Relaxed point defects in Cu2HgSiTeS3 (Cm)

Each is one defect in a periodic cell, named by the atoms that it adds and removes. Nearby atoms may have rearranged, and its site needn't be the most stable one. Unless it was free, the lattice is the bulk crystal's, which may come from another functional.

One interstitial Mn atom (Cu12Hg6MnS18Si6Te6, charge +3, atomic moments summing to 3.8 μB), loosely relaxed in r2SCAN:
49
Lattice="3.8385 7.9746 -5.3198 -3.8385 7.9746 5.3198 8.2034 -3.9873 5.3064" pbc="T T T"
Hg 1.95 11.904 -2.677
S 4.208 4.096 -1.46
Te 3.651 7.986 -1.258
Cu 0.042 1.707 0.021
Cu 4.056 2.251 -0.014
Cu 8.055 6.254 -0.022
Cu 4.024 10.17 0.015
Cu 0.12 14.173 -0.042
Cu 4 5.832 0.09
S 10.077 2.439 0.977
S 6.022 1.729 1.107
S 2.022 2.223 1.109
S 1.944 5.624 1.1
S 10.039 5.778 1.109
S 6.027 6.241 1.132
S 6.007 9.688 1.127
S 2.052 13.768 1.116
S 1.941 10.258 1.225
Si 5.942 0 2.379
Si 1.924 3.919 2.426
Si 9.974 4.073 2.396
Si 5.98 7.968 2.407
Si 2.023 12.07 2.393
Hg 9.942 0.543 2.542
Mn -0.25 10.229 2.511
Hg 2.088 0.047 2.602
Hg 6.133 3.994 2.551
Hg 2.232 7.576 2.698
S 4.329 0.01 3.819
S 8.349 3.936 3.811
S 0.323 3.968 3.879
S 4.371 8.008 3.88
Te 7.84 -0.105 4.041
Te 3.865 3.971 4.04
Te -0.148 7.919 4.034
Te 3.908 12.017 4.034
Te 7.86 7.967 4.065
Cu 8.176 2.142 5.24
Cu 8.228 5.717 5.227
Cu 4.191 1.747 5.3
Cu 4.191 6.222 5.284
Cu 4.193 9.797 5.288
Cu 0.267 5.661 5.396
S 6.186 2.114 6.42
S 6.17 5.56 6.404
S 2.203 6.237 6.447
Si 6.098 3.818 7.684
Hg 2.334 3.94 7.855
S 4.528 3.958 9.138

One interstitial Mn atom (Cu12Hg6MnS18Si6Te6, charge +1, atomic moments summing to 3.9 μB), loosely relaxed in r2SCAN:
49
Lattice="3.8385 7.9746 -5.3198 -3.8385 7.9746 5.3198 8.2034 -3.9873 5.3064" pbc="T T T"
S 4.322 4.029 -1.338
Te 3.644 7.965 -1.293
Cu 0.036 1.814 -0.041
Cu 4.031 2.174 0.014
Cu 8.048 6.213 -0.001
Cu 0.038 9.731 -0.022
Cu 4.004 10.132 0.016
Cu 0.062 14.19 -0.002
Cu 3.984 5.829 0.11
S 9.983 2.58 0.911
S 5.998 1.709 1.121
S 1.992 2.22 1.13
S 1.933 5.635 1.115
S 10.053 5.847 1.103
S 6.022 6.232 1.14
S 5.998 9.665 1.135
S 2 13.732 1.15
S 1.94 10.226 1.253
Si 5.953 -0.012 2.416
Si 1.915 3.925 2.437
Si 9.953 4.128 2.374
Si 5.986 7.952 2.422
Si 2.03 12.032 2.441
Hg -1.881 3.958 2.629
Hg 6.135 3.953 2.567
Mn -0.398 10.344 2.562
Hg 2.128 0.034 2.658
Hg 2.259 7.646 2.697
S 8.353 3.984 3.821
S 4.345 0.002 3.854
Te 7.934 -0.033 3.91
S 0.325 3.964 3.911
S 4.4 7.979 3.915
Te 3.851 3.972 4.026
Te -0.145 7.903 4.011
Te 3.948 12.008 4.001
Te 7.869 7.986 4.076
Cu 8.192 2.136 5.212
Cu 4.183 1.771 5.313
Cu 4.185 6.181 5.319
Cu 4.124 9.801 5.269
Cu 0.213 5.688 5.427
S 6.196 2.083 6.394
S 6.172 5.477 6.372
S 2.177 6.241 6.451
Hg 6.261 8.412 7.508
Si 6.108 3.781 7.668
Hg 2.381 3.945 7.863
S 4.566 3.966 9.149

One interstitial Mn atom (Cu12Hg6MnS18Si6Te6, charge +2, atomic moments summing to 4.6 μB), loosely relaxed in r2SCAN:
49
Lattice="3.8385 7.9746 -5.3198 -3.8385 7.9746 5.3198 8.2034 -3.9873 5.3064" pbc="T T T"
S 4.204 4.103 -1.448
Te 3.641 7.998 -1.275
Cu 4.305 10.161 -0.171
Cu 0.033 1.722 0.032
Cu 4.035 2.238 -0.029
Cu 8.04 6.256 -0.034
Cu 0.073 14.173 -0.048
Cu 3.996 5.86 0.096
S 10.049 2.439 0.991
S 6.018 1.742 1.077
S 2.007 2.238 1.107
S 1.937 5.655 1.083
S 10.02 5.793 1.094
S 6.018 6.27 1.109
S 6.077 9.72 1.135
S 2.015 13.762 1.104
S 1.876 10.249 1.219
Si 5.92 0.021 2.36
Si 1.935 3.95 2.407
Si 9.955 4.095 2.383
Si 5.976 7.985 2.395
Si 2.007 12.057 2.375
Hg 6.123 3.993 2.517
Mn -0.243 10.219 2.499
Hg 2.113 0.031 2.62
Hg 10 0.586 2.631
Hg 2.26 7.612 2.695
S 4.34 0.04 3.825
S 8.332 3.949 3.799
S 0.324 4.009 3.854
S 4.387 8.049 3.878
Te 7.838 -0.099 4.002
Te 3.869 4.018 4
Te -0.155 7.917 4.021
Te 7.856 7.975 4.045
Te 3.88 12.035 4.005
Cu 8.184 2.138 5.208
Cu 8.155 5.727 5.206
Cu 4.228 1.811 5.273
Cu 4.163 6.248 5.26
Cu 4.202 9.851 5.284
Cu 0.235 5.695 5.401
S 6.196 2.154 6.399
S 6.127 5.602 6.415
S 2.186 6.255 6.428
Si 6.076 3.85 7.674
Hg 6.306 -0.016 7.915
Hg 2.322 3.988 7.863
S 4.521 3.967 9.146
